Relaxed point defects in SOF2 (P21/c)

Each is one defect in a periodic cell, named by the atoms that it adds and removes. Nearby atoms may have rearranged, and its site needn't be the most stable one. Unless it was free, the lattice is the bulk crystal's, which may come from another functional.

Cl in place of one S atom (ClF64O32S31, charge -1), loosely relaxed in HSE06:
128
Lattice="10.2913 -6.6891 -0.0698 10.2913 6.6891 -0.0698 -1.9666 0 13.8304" pbc="T T T"
F 13.441 1.185 0.63
F 8.291 1.206 0.683
F 18.603 1.18 0.715
F 16.32 1.138 0.764
F 11.158 1.166 0.755
F 11.078 -5.986 0.862
F 6.008 1.281 0.865
F 2.828 1.722 0.91
F 8.688 4.014 1.001
F 14.129 3.772 1.327
F 6.109 -2.811 1.513
F 11.047 -2.804 1.475
F 8.767 -2.702 1.45
F 13.834 -2.517 1.534
F 16.108 -2.63 1.591
O 2.689 -0.489 1.728
F 10.843 3.87 1.707
S 12.363 1.186 1.789
S 17.498 1.16 1.846
S 2.047 0.749 1.898
S 7.244 1.213 1.866
S 4.895 -1.889 1.97
S 9.94 -1.814 2.024
S 14.999 -1.636 2.121
S 9.578 4.689 2.221
O 12.404 -0.123 2.323
O 7.241 -0.112 2.36
O 17.507 -0.146 2.385
O 9.661 -5.173 3.292
O 9.046 3.945 3.308
O 4.828 -2.029 3.375
O 9.908 -2.01 3.423
O 9.88 1.137 3.394
O 14.891 1.416 3.351
O 14.941 -1.84 3.52
O 4.525 1.345 3.478
F 10.99 5.594 3.514
O 12.168 3.294 4.384
O 7.22 -3.55 4.524
O 12.352 -3.519 4.508
Cl 9.949 -5.237 4.723
S 9.869 1.535 4.749
S 14.939 1.661 4.744
O 6.836 3.02 4.791
S 12.425 4.612 4.848
S 4.504 1.528 4.879
S 7.283 -2.219 4.985
S 12.38 -2.185 4.977
S 7.139 4.365 5.091
F 16.086 0.716 5.285
F 8.89 -6.275 5.444
F 5.592 0.529 5.449
F 3.306 0.628 5.406
F 10.985 0.644 5.442
F 8.696 0.69 5.413
F 13.799 0.756 5.37
F 8.48 -2.2 6.032
F 13.561 -2.145 6.037
F 11.321 4.89 5.956
F 3.242 -2.383 6.115
F 6.194 -2.114 6.127
F 11.275 -2.121 6.107
F 8.396 4.296 6.057
F 16.454 -1.961 6.225
F 7.301 -4.478 7.616
F 10.16 -4.477 7.604
F 12.445 -4.535 7.574
F 12.418 2.111 7.626
F 7.267 2.15 7.694
F 10.139 2.325 7.651
F 15.307 2.269 7.66
F 4.985 2.299 7.751
F 4.758 -0.605 8.297
F 9.899 -0.552 8.32
F 17.943 -0.556 8.317
F 9.935 6.101 8.304
F 2.48 -0.598 8.438
F 7.618 -0.597 8.421
F 12.75 -0.603 8.446
F 15.034 -0.546 8.395
S 11.321 -4.465 8.682
S 11.302 2.253 8.725
S 6.218 -4.42 8.761
S 6.163 2.276 8.811
S 3.65 -1.538 8.931
S 8.8 -1.512 8.93
S 13.93 -1.53 8.944
S 8.8 5.181 8.904
O 11.357 -3.138 9.17
O 11.419 3.573 9.219
O 6.266 -3.096 9.26
O 6.249 3.607 9.283
O 8.8 -4.671 10.296
O 3.725 -1.315 10.329
O 8.851 -1.304 10.329
O 8.786 2.009 10.281
O 13.948 2.036 10.277
O 3.616 2.054 10.349
O 8.848 5.384 10.304
O 13.947 -1.376 10.35
O 16.489 0.247 11.247
O 11.391 0.222 11.396
O 1.087 0.263 11.405
O 6.24 0.265 11.415
S 8.876 -4.865 11.696
S 8.837 1.83 11.685
S 13.993 1.839 11.677
S 3.679 1.853 11.749
S 16.601 -1.035 11.842
S 1.184 -1.076 11.855
S 6.277 -1.065 11.897
S 11.451 -1.1 11.895
F 10.016 -3.887 12.184
F 10.028 2.745 12.173
F 4.848 2.79 12.246
F 7.737 -3.957 12.312
F 4.877 -3.925 12.26
F 7.745 2.801 12.274
F 12.886 2.799 12.274
F 2.567 2.79 12.368
F 7.475 -1.086 12.935
F 2.33 -1.047 12.949
F 10.339 5.446 12.855
F 7.515 5.783 12.918
F 10.341 -1.174 13.017
F 5.188 -1.129 13.038
F 12.63 -1.087 12.953
F 15.515 -1.058 12.984

Cl in place of one S atom (ClF64O32S31, charge -2, atomic moments summing to 0.8 μB), loosely relaxed in HSE06:
128
Lattice="10.2913 -6.6891 -0.0698 10.2913 6.6891 -0.0698 -1.9666 0 13.8304" pbc="T T T"
F 13.46 1.251 0.535
F 8.375 -5.49 0.743
F 11.179 1.141 0.694
F 8.29 1.159 0.744
F 16.389 1.184 0.713
F 6.007 1.153 0.854
F 8.599 3.883 0.919
F 0.669 0.402 1.088
F 12.587 -4.725 1.185
F 13.854 -2.491 1.357
F 10.829 3.797 1.396
F 14.091 3.846 1.377
F 8.743 -2.679 1.463
F 11.021 -2.593 1.463
F 6.083 -2.85 1.58
F 16.112 -2.715 1.556
O 2.885 -0.27 1.668
S 12.397 1.204 1.714
S 17.572 1.113 1.816
S 7.208 1.173 1.898
S 4.909 -1.857 1.996
S 15.027 -1.646 1.991
S 9.854 -1.731 2.072
S 1.89 0.649 2.08
S 9.585 4.56 2.053
O 17.537 -0.239 2.231
O 12.491 -0.104 2.235
O 7.247 -0.135 2.433
O 9.211 3.803 3.191
F 11.142 5.543 3.189
O 9.351 -5.181 3.345
O 14.913 1.428 3.306
O 4.831 -1.955 3.404
O 14.879 -1.783 3.387
O 10.037 1.058 3.388
O 4.683 1.427 3.436
O 9.861 -2 3.458
O 12.323 3.29 4.291
O 12.478 -3.563 4.435
O 7.131 -3.492 4.588
O 6.725 3.32 4.613
Cl 9.107 -5.951 4.694
S 9.998 1.517 4.724
S 14.929 1.639 4.705
S 4.625 1.63 4.832
S 12.509 4.618 4.76
S 12.42 -2.233 4.896
S 7.281 -2.164 5.032
F 16.027 0.66 5.266
F 8.717 0.812 5.349
F 13.744 0.753 5.277
S 7.353 4.428 5.251
F 3.494 0.637 5.351
F 5.778 0.717 5.432
F 10.991 0.555 5.51
F 11.304 4.89 5.741
F 11.322 -2.223 6.037
F 13.602 -2.103 5.959
F 3.224 -2.32 6.112
F 8.498 -2.194 6.057
F 8.507 3.73 6.075
F 6.222 -1.988 6.199
F 18.905 -0.448 6.431
F 6.433 4.673 6.533
F 12.409 -4.494 7.493
F 7.31 -4.361 7.64
F 10.124 -4.349 7.558
F 12.441 2.128 7.558
F 15.311 2.378 7.626
F 7.19 2.087 7.732
F 10.169 2.368 7.671
F 4.909 2.264 7.753
F 4.769 -0.555 8.321
F 15.061 -0.51 8.314
F 2.488 -0.512 8.422
F 9.899 -0.526 8.361
F 12.777 -0.545 8.374
F 7.617 -0.596 8.463
S 11.29 -4.393 8.605
S 11.368 2.314 8.698
S 6.204 -4.351 8.751
F -0.31 -0.244 8.754
F 17.94 -0.192 8.763
S 6.078 2.254 8.829
S 8.794 5.407 8.793
S 3.631 -1.467 8.935
S 13.952 -1.48 8.873
S 8.809 -1.503 8.957
O 11.384 -3.071 9.11
O 11.522 3.643 9.153
O 6.242 -3.044 9.299
O 6.163 3.589 9.283
O 8.785 1.897 10.236
O 8.87 5.023 10.168
O 13.981 -1.314 10.278
O 3.695 -1.245 10.334
O 13.95 2.05 10.259
O 8.86 -1.312 10.359
O 3.546 2.054 10.395
O 8.797 -4.552 10.453
O 11.418 0.218 11.321
O 16.525 0.34 11.327
O 6.205 0.235 11.439
O 1.027 0.276 11.516
S 8.842 1.786 11.642
S 14.005 1.846 11.657
S 8.878 -4.791 11.843
S 11.474 -1.096 11.839
S 16.625 -1.002 11.77
S 3.64 1.829 11.787
S 1.125 -1.089 11.881
S 6.286 -1.079 11.952
F 10.027 2.728 12.096
F 4.874 -3.9 12.236
F 7.739 2.766 12.196
F 4.836 2.734 12.276
F 12.882 2.784 12.258
F 10.037 -3.849 12.354
F 2.555 2.772 12.444
F 7.754 -3.884 12.493
F 2.313 -1.123 12.935
F 12.673 -1.073 12.87
F 15.53 -1.131 12.899
F 10.317 5.379 12.905
F 7.535 5.699 12.856
F 10.384 -1.141 12.978
F 7.49 -1.034 12.982
F 5.201 -1.146 13.099

Cl in place of one S atom (ClF64O32S31, charge -3), loosely relaxed in HSE06:
128
Lattice="10.2913 -6.6891 -0.0698 10.2913 6.6891 -0.0698 -1.9666 0 13.8304" pbc="T T T"
F 11.117 -5.621 0.43
F 8.279 1.187 0.532
F 11.114 1.049 0.576
F 13.404 1.157 0.607
F 6 1.122 0.692
F 8.434 -5.548 0.768
F 3.049 1.369 0.819
F 11.024 3.823 1.023
F 8.758 3.826 1.297
F 10.893 -2.734 1.418
F 5.719 -2.514 1.408
F 8.605 -2.738 1.502
F 13.947 -2.503 1.455
F 13.749 3.967 1.486
F 5.924 3.99 1.584
S 12.249 1.112 1.693
S 7.213 1.172 1.711
F 16.694 1.41 1.654
S 1.736 1.023 1.824
S 9.971 4.731 1.824
S 9.77 -1.788 1.996
S 4.526 -1.646 2.003
S 15.157 -1.614 1.952
O 2.008 -0.364 2.061
O 12.284 -0.201 2.209
S 18.205 1.021 2.198
O 7.288 -0.131 2.25
O 18.036 -0.374 2.425
O 10.153 -5.699 2.632
O 9.766 1.4 3.227
O 4.878 1.614 3.198
O 14.382 1.627 3.237
O 10.13 4.37 3.173
O 9.814 -1.938 3.398
O 4.641 -1.775 3.405
O 15.1 -1.657 3.36
Cl 10.502 -5.847 4.263
O 12.62 -3.205 4.26
O 7.37 3.657 4.306
O 7.11 -3.347 4.419
S 4.758 1.776 4.598
S 9.83 1.757 4.596
S 14.8 1.819 4.572
O 12.448 3.573 4.732
S 12.575 -1.908 4.805
F 16.03 0.857 4.757
S 7.219 -2.034 4.914
F 3.64 0.782 5.04
F 5.921 0.868 5.207
F 11.035 0.904 5.168
F 8.75 0.837 5.302
S 7.377 4.674 5.312
F 13.847 0.889 5.432
S 12.215 4.837 5.352
F 11.395 -1.893 5.858
F 13.686 -1.884 5.946
F 8.406 -2.062 5.967
F 6.121 -1.914 6.055
F 6.162 4.222 6.233
F 8.493 4.119 6.297
F 3.212 -1.702 6.362
F 1.265 0.349 6.528
F 11.266 4.447 6.556
F 10.258 -4.188 6.971
F 17.62 -0.377 7.1
F 12.584 -4.118 7.164
F 7.358 -4.277 7.367
F 15.381 2.036 7.362
F 12.496 1.839 7.632
F 7.274 1.935 7.654
F 4.988 2.043 7.672
F 10.223 2.158 7.686
S 11.348 -4.642 8.023
F 9.898 -0.799 8.205
F 14.901 -0.61 8.437
S 6.294 -4.592 8.471
F 7.628 -0.874 8.478
F 12.634 -0.891 8.466
F 4.702 -0.682 8.53
F -0.916 0.036 8.737
S 6.146 2.057 8.749
F 2.433 -0.758 8.844
S 11.389 2.006 8.751
S 8.869 -1.753 8.933
S 13.904 -1.718 8.923
S 8.544 5.41 8.924
O 11.236 -3.593 9.006
O 6.093 -3.349 9.131
S 3.648 -1.689 9.152
O 6.196 3.387 9.224
O 11.593 3.288 9.295
F 17.644 -0.5 9.606
O 9.219 4.85 10.059
O 8.756 1.748 10.184
O 3.566 1.855 10.243
O 8.516 -4.453 10.273
O 13.895 -1.616 10.337
O 9.008 -1.46 10.312
O 3.828 -1.572 10.556
O 13.906 1.834 10.557
O 6.26 0.072 11.347
O 11.364 0.163 11.402
O 0.946 0.252 11.372
S 8.728 -4.823 11.616
S 3.528 1.704 11.643
S 8.764 1.683 11.593
O 16.131 0.256 11.707
S 11.44 -1.177 11.845
S 1.032 -1.089 11.814
S 6.269 -1.23 11.895
S 16.343 -1.123 11.922
S 13.893 1.788 11.967
F 12.738 -3.965 12.104
F 9.922 -3.923 12.116
F 9.93 2.636 12.065
F 7.642 2.689 12.076
F 4.729 2.596 12.183
F 7.66 -3.989 12.447
F 12.752 2.796 12.415
F 4.747 -3.926 12.513
F 10.182 5.426 12.811
F 7.414 5.487 12.791
F 7.487 -1.223 12.917
F 12.643 -1.177 12.882
F 2.167 -1.055 12.938
F 10.36 -1.293 12.99
F 5.202 -1.201 13.056
F 15.468 -1.468 13.192
